Relaxed structures from a DFT study of Ni on In's site in In2O3 (Ia-3)

They can include metastable forms and reference structures, such as a clean host or a free molecule. Learned potentials proposed many of the starting structures, and made any amorphous part.

A periodic cell (In63NiO96, charge +1), relaxed in HSE06:
160
Lattice="0 -10.157 -10.157 0 -10.157 10.157 -10.157 0 10.157" pbc="T T T"
In -2.144 -10.189 -7.658
O -0.961 -11.582 -6.479
O -1.406 -8.812 -6.121
In -2.543 -12.354 -5.09
In 0 -5.078 -5.078
O -1.42 -13.891 -4.112
O -3.651 -8.816 -4.122
O -4.113 -11.577 -3.734
O -1.349 -11.127 -3.687
O -0.97 -6.507 -3.744
In -0.001 -12.704 -2.886
In -2.197 -5.089 -2.551
In -2.198 -15.247 -2.543
In -2.886 -10.158 -2.547
In -5.09 -12.7 -2.197
In -0.032 -17.815 -2.144
O -3.734 -14.269 -1.42
O -6.479 -11.118 -1.425
O -1.345 -9.191 -1.425
O -4.108 -8.743 -1.351
O -0.953 -3.664 -1.356
O -0.97 -13.844 -1.348
O -1.425 -16.636 -0.962
O -3.687 -11.505 -0.971
O -1.415 -6.418 -0.97
In -0.006 -15.242 0.004
In -2.547 -13.043 -0.001
In -7.658 -12.301 -0.032
In -5.085 -10.153 -0.006
In 0 -10.157 0
In -2.538 -7.962 -0.003
In -5.078 -5.078 0
In -2.513 -2.869 -0.036
Ni 0 0 0
O -1.246 -1.243 0.792
O -3.64 -16.598 0.973
O -1.425 -11.502 0.966
O -6.493 -8.801 0.953
O -3.65 -6.413 0.97
O -0.792 -19.068 1.243
O -8.914 -10.949 1.246
O -4.122 -13.808 1.341
O -6.121 -11.563 1.344
O -0.966 -8.732 1.345
O -4.092 -3.64 1.332
O -1.351 -14.265 1.414
O -3.738 -9.187 1.415
O -6.431 -6.049 1.427
O -1.345 -4.036 1.406
In -0.003 -12.695 2.195
In -5.068 -7.606 2.196
In -2.884 -15.235 2.539
In -2.195 -10.154 2.538
In -7.288 -10.121 2.513
In -2.878 -5.059 2.533
In -5.098 -12.69 2.877
In -10.121 -7.644 2.869
In 0.001 -7.61 2.886
In -5.079 -2.539 2.884
O -1.332 -16.221 3.639
O -3.716 -0.973 3.64
O -4.105 -16.654 3.734
O -6.423 -14.262 3.66
O -9.184 -13.797 3.716
O -0.97 -11.571 3.738
O -3.744 -11.127 3.65
O -8.801 -9.204 3.664
O -6.049 -8.73 3.726
O -4.099 -6.493 3.734
O -1.341 -6.034 3.65
O -6.423 -4.099 3.664
O -3.664 -13.891 4.099
O -6.518 -11.489 4.092
O -1.414 -8.806 4.108
O -8.731 -6.43 4.108
O -3.66 -3.734 4.106
In -2.534 -17.436 5.059
In -5.077 -15.234 5.08
In -7.618 -13.041 5.079
In -2.551 -12.353 5.068
In -10.153 -10.163 5.072
In -5.079 -10.157 5.078
In -0.004 -10.151 5.085
In -7.606 -7.961 5.089
In -2.539 -7.273 5.078
In -5.08 -5.08 5.077
In 0 -5.079 5.079
In -7.623 -2.878 5.098
In -5.079 0 5.079
O -1.426 -13.883 6.049
O -8.743 -11.508 6.049
O -6.497 -16.58 6.051
O -3.639 -8.825 6.065
O -6.493 -6.423 6.058
O -6.058 -13.821 6.423
O -4.109 -11.584 6.43
O -9.187 -8.743 6.419
O -0.973 -6.517 6.441
O -6.052 -3.66 6.423
O -6.441 -19.341 6.517
O -3.734 -16.215 6.493
O -8.816 -14.28 6.507
O -1.356 -11.11 6.493
O -6.413 -9.187 6.507
O -3.734 -6.052 6.497
O -8.825 -4.093 6.518
In -5.078 -17.775 7.273
In -0.036 -12.67 7.288
In -5.059 -7.623 7.279
In -7.279 -15.255 7.623
In -7.962 -10.16 7.619
In -2.869 -10.193 7.644
In -7.273 -5.079 7.618
In -5.089 -12.708 7.961
In -10.154 -7.619 7.962
O -3.726 -14.265 8.73
O -6.419 -11.127 8.742
O -8.806 -6.049 8.743
O -6.065 -16.674 8.825
O -8.812 -16.278 8.751
O -9.191 -11.582 8.812
O -4.036 -8.751 8.813
O -6.035 -6.506 8.816
O -1.243 -9.365 8.911
O -9.365 -1.246 8.914
O -6.507 -13.901 9.187
O -3.664 -11.513 9.204
O -8.732 -8.812 9.191
O -6.517 -3.716 9.184
O -8.911 -19.071 9.365
In -7.644 -17.444 10.193
In -7.619 -12.352 10.16
In -5.072 -10.161 10.163
In -2.499 -8.013 10.189
In -7.61 -7.271 10.158
In -10.151 -5.072 10.153
In -5.079 -5.079 10.157
O -8.742 -13.896 11.127
O -6.47 -8.808 11.128
O -8.732 -3.678 11.119
O -9.204 -16.65 11.513
O -6.049 -11.571 11.508
O -9.187 -6.47 11.505
O -8.812 -11.123 11.582
O -3.678 -9.196 11.582
O -6.423 -6.044 11.577
In -10.125 -2.499 12.301
In -5.067 -7.614 12.354
In -7.96 -15.225 12.708
In -7.271 -10.156 12.704
In -7.959 -5.067 12.7
O -8.808 -9.187 13.844
O -9.187 -13.807 13.901
O -6.044 -8.737 13.891
O -6.507 -11.498 14.279
O -8.737 -6.423 14.269
In -7.614 -7.96 15.247
O -8.751 -11.502 16.278
O -9.196 -8.732 16.636
In -8.013 -10.125 17.815

A periodic cell (In63NiO96, net moment 1 μB), relaxed in HSE06:
160
Lattice="0 -10.157 -10.157 0 -10.157 10.157 -10.157 0 10.157" pbc="T T T"
In -2.157 -10.214 -7.658
O -0.957 -11.592 -6.419
O -1.415 -8.817 -6.109
In -2.542 -12.357 -5.078
In -0.005 -10.161 -5.081
In 0.001 -5.079 -5.079
O -1.421 -13.897 -4.104
O -3.648 -8.814 -4.119
O -4.115 -11.579 -3.728
O -1.35 -11.128 -3.661
O -0.969 -6.504 -3.746
In -0.002 -12.701 -2.885
In -2.19 -15.253 -2.533
In -2.892 -10.16 -2.54
In -2.194 -5.079 -2.549
In -5.095 -12.699 -2.19
In -0.002 -7.621 -2.197
O -3.736 -14.271 -1.42
O -6.464 -11.127 -1.429
O -1.348 -9.193 -1.422
O -4.116 -8.743 -1.351
O -0.958 -3.665 -1.35
O -0.976 -13.827 -1.344
O -1.41 -16.622 -0.96
O -3.684 -11.505 -0.964
O -1.422 -6.428 -0.98
In -2.545 -13.041 -0.001
In -7.681 -12.299 -0.033
In -5.097 -10.157 -0.004
In 0.001 -10.157 -0.001
In -2.544 -7.967 -0.005
In -5.078 -5.079 -0.001
In -0.002 -5.083 -0.004
In -2.532 -2.884 0
Ni 0 0 -0.001
O -1.412 -1.363 0.943
O -3.633 -16.594 0.967
O -1.421 -11.501 0.967
O -6.487 -8.804 0.97
O -3.66 -6.43 0.97
O -0.822 -19.057 1.259
O -4.118 -13.808 1.341
O -6.12 -11.574 1.34
O -8.925 -10.987 1.278
O -0.968 -8.732 1.342
O -4.11 -3.664 1.348
O -1.347 -14.26 1.417
O -3.736 -9.197 1.413
O -6.429 -6.049 1.42
O -1.344 -4.132 1.413
In -0.014 -2.513 2.147
In -5.077 -7.619 2.197
In -2.882 -15.236 2.535
In -2.194 -10.155 2.537
In -7.309 -10.135 2.504
In -2.883 -5.084 2.54
In -5.099 -12.688 2.874
In -10.134 -7.655 2.852
In -5.079 -2.544 2.891
O -1.332 -16.221 3.637
O -3.742 -11.128 3.648
O -4.106 -16.652 3.731
O -6.425 -14.26 3.654
O -9.193 -13.801 3.71
O -0.967 -11.574 3.735
O -8.806 -9.2 3.667
O -6.053 -8.737 3.732
O -4.103 -6.506 3.738
O -1.343 -6.052 3.668
O -6.426 -4.107 3.668
O -3.728 -0.979 3.656
O -3.662 -13.889 4.098
O -6.518 -11.489 4.09
O -1.416 -8.814 4.103
O -8.735 -6.433 4.106
O -3.658 -3.742 4.113
In -2.531 -17.437 5.056
In -5.077 -15.23 5.075
In -7.626 -13.035 5.067
In -2.546 -12.352 5.072
In -5.078 -10.157 5.078
In -7.61 -7.963 5.084
In -2.53 -7.28 5.089
In -5.079 -5.085 5.081
In 0.001 -5.079 5.078
In -7.625 -2.877 5.099
In -5.078 0 5.078
O -6.498 -16.572 6.043
O -1.421 -13.882 6.05
O -8.74 -11.5 6.052
O -3.638 -8.826 6.065
O -6.494 -6.426 6.058
O -6.053 -13.809 6.417
O -4.103 -11.578 6.423
O -9.188 -8.741 6.421
O -0.963 -6.513 6.446
O -6.05 -3.662 6.424
O -6.428 -19.335 6.5
O -3.73 -16.208 6.488
O -8.813 -14.262 6.488
O -1.35 -11.114 6.488
O -6.414 -9.186 6.507
O -3.731 -6.055 6.502
O -8.823 -4.094 6.519
In -5.077 -17.77 7.265
In -0.022 -12.66 7.304
In -5.057 -7.627 7.282
In -7.273 -15.231 7.615
In -7.962 -10.159 7.619
In -7.274 -5.079 7.62
In -2.847 -10.179 7.652
In -10.142 -17.802 8.009
In -5.079 -12.696 7.959
O -8.811 -16.183 8.742
O -3.727 -14.265 8.736
O -6.42 -11.117 8.743
O -8.809 -6.055 8.739
O -6.046 -16.65 8.808
O -9.188 -11.583 8.814
O -4.036 -8.741 8.816
O -6.037 -6.507 8.815
O -1.231 -9.327 8.878
O -9.334 -1.258 8.896
O -8.744 -18.951 9.213
O -6.496 -13.884 9.186
O -3.669 -11.51 9.186
O -8.735 -8.813 9.189
O -6.523 -3.721 9.188
In -7.624 -17.431 10.155
In -10.154 -15.231 10.159
In -7.612 -12.348 10.16
In -5.059 -10.158 10.16
In -2.475 -8.016 10.189
In -7.611 -7.274 10.157
In -5.078 -5.079 10.156
O -8.734 -13.886 11.136
O -6.472 -8.81 11.12
O -8.746 -3.692 11.116
O -9.198 -16.65 11.506
O -6.04 -11.571 11.507
O -9.179 -6.488 11.5
O -8.808 -11.122 11.578
O -3.692 -9.188 11.585
O -6.419 -6.044 11.575
In -5.06 -7.616 12.346
In -10.154 -12.694 12.353
In -7.962 -15.235 12.704
In -7.264 -10.155 12.696
In -7.966 -5.062 12.688
In -10.154 -7.614 13.041
O -8.806 -9.186 13.816
O -9.187 -13.81 13.901
O -6.041 -8.736 13.884
O -6.508 -11.5 14.274
O -8.735 -6.418 14.26
In -10.151 -10.153 15.236
In -7.614 -7.957 15.234
O -8.741 -11.498 16.265
O -9.199 -8.722 16.575
In -7.999 -10.1 17.813

A periodic cell (In63NiO96, charge -1, net moment 2 μB), relaxed in HSE06:
160
Lattice="0 -10.157 -10.157 0 -10.157 10.157 -10.157 0 10.157" pbc="T T T"
In -2.155 -10.172 -7.663
In -0.005 -7.639 -7.299
O -0.96 -11.581 -6.418
O -1.422 -8.816 -6.046
In -2.534 -12.346 -5.089
In -0.003 -10.154 -5.082
In 0.001 -5.079 -5.079
O -1.421 -13.892 -4.109
O -3.661 -8.813 -4.106
O -4.108 -11.579 -3.736
O -1.345 -11.127 -3.655
O -0.971 -6.499 -3.733
In -0.002 -12.696 -2.888
In -2.188 -15.246 -2.535
In -2.887 -10.159 -2.54
In -2.194 -5.075 -2.539
In -0.015 -17.82 -2.156
In -5.088 -12.691 -2.189
In 0 -7.617 -2.193
O -3.734 -14.265 -1.422
O -6.416 -11.118 -1.425
O -1.344 -9.19 -1.421
O -0.969 -13.811 -1.346
O -4.106 -8.738 -1.344
O -0.971 -3.671 -1.347
O -1.423 -16.574 -0.961
O -3.654 -11.502 -0.97
O -1.42 -6.429 -0.97
In -2.538 -13.045 -0.003
In -7.662 -12.313 -0.016
In -5.081 -10.161 0.002
In 0.001 -10.157 -0.001
In -2.54 -7.965 0
In -5.078 -5.079 -0.001
In -0.002 -5.076 0.003
In -2.518 -2.858 0.005
Ni 0.001 0 -0.001
O -1.394 -1.336 0.946
O -3.651 -16.591 0.966
O -1.42 -11.502 0.967
O -6.486 -8.81 0.972
O -3.658 -6.425 0.971
O -0.947 -18.92 1.335
O -4.104 -13.819 1.344
O -6.045 -11.58 1.34
O -0.967 -8.737 1.344
O -4.106 -3.656 1.343
O -1.342 -14.264 1.419
O -8.821 -11.104 1.393
O -3.728 -9.188 1.42
O -6.425 -6.052 1.415
O -1.34 -4.112 1.422
In -5.082 -7.619 2.194
In -2.883 -15.244 2.533
In -7.298 -10.163 2.517
In -2.192 -10.158 2.54
In -2.88 -5.075 2.536
In -5.082 -12.694 2.879
In -5.07 -2.534 2.882
O -4.109 -16.658 3.735
O -1.343 -16.207 3.655
O -6.421 -14.267 3.656
O -9.19 -13.808 3.723
O -0.969 -11.578 3.728
O -3.732 -11.129 3.657
O -8.809 -9.185 3.67
O -6.051 -8.741 3.731
O -4.106 -6.499 3.733
O -1.344 -6.052 3.661
O -6.422 -4.106 3.658
O -3.723 -0.966 3.651
O -3.658 -13.891 4.106
O -6.501 -11.501 4.106
O -1.419 -8.814 4.106
O -8.74 -6.426 4.105
O -3.656 -3.735 4.109
In -2.536 -17.434 5.074
In -5.078 -15.236 5.078
In -7.622 -13.04 5.07
In -2.538 -12.352 5.082
In -5.078 -10.157 5.078
In -7.618 -7.963 5.074
In -2.533 -7.274 5.086
In -5.078 -5.079 5.078
In 0.001 -5.079 5.078
In -7.62 -2.88 5.082
In -5.078 0 5.078
O -6.5 -16.579 6.047
O -8.737 -11.5 6.05
O -3.655 -8.813 6.05
O -1.416 -13.889 6.051
O -6.498 -6.423 6.05
O -6.05 -13.815 6.422
O -4.105 -11.574 6.425
O -9.187 -8.736 6.428
O -0.966 -6.506 6.433
O -6.047 -3.657 6.421
O -6.433 -19.348 6.505
O -3.734 -16.208 6.498
O -8.812 -14.263 6.495
O -1.346 -11.13 6.486
O -6.424 -9.186 6.498
O -3.735 -6.048 6.5
O -8.812 -4.107 6.5
In -5.086 -17.78 7.273
In -5.074 -7.621 7.276
In -7.276 -15.24 7.62
In -7.964 -10.156 7.616
In -2.857 -10.152 7.638
In -7.273 -5.071 7.622
In -5.074 -12.696 7.962
O -8.815 -16.202 8.734
O -3.731 -14.262 8.74
O -6.428 -11.126 8.735
O -8.813 -6.051 8.737
O -6.05 -16.658 8.812
O -9.189 -11.577 8.812
O -1.335 -9.21 8.763
O -4.111 -8.735 8.815
O -6.051 -6.496 8.812
O -9.209 -1.394 8.821
O -8.762 -18.979 9.209
O -6.498 -13.89 9.185
O -3.67 -11.504 9.184
O -8.736 -8.813 9.189
O -6.505 -3.724 9.19
In -7.638 -17.456 10.151
In -10.153 -15.238 10.152
In -7.616 -12.35 10.155
In -5.075 -10.153 10.153
In -2.494 -8.002 10.172
In -7.618 -7.27 10.158
In -5.078 -5.079 10.156
O -8.735 -13.886 11.126
O -6.502 -8.812 11.126
O -8.733 -3.74 11.117
O -9.184 -16.644 11.503
O -6.05 -11.576 11.499
O -9.187 -6.503 11.501
O -8.812 -11.125 11.576
O -3.74 -9.197 11.58
O -6.422 -6.049 11.578
In -10.155 -12.698 12.349
In -5.068 -7.623 12.345
In -10.141 -2.495 12.312
In -7.962 -15.24 12.695
In -7.269 -10.155 12.695
In -7.968 -5.069 12.69
In -10.154 -7.618 13.044
O -8.811 -9.188 13.811
O -9.185 -13.815 13.889
O -6.048 -8.735 13.891
O -6.495 -11.502 14.261
O -8.735 -6.422 14.264
In -10.152 -10.16 15.238
In -7.622 -7.969 15.245
O -8.734 -11.498 16.201
O -9.196 -8.734 16.573
In -10.151 -12.675 17.455
In -8.001 -10.142 17.819
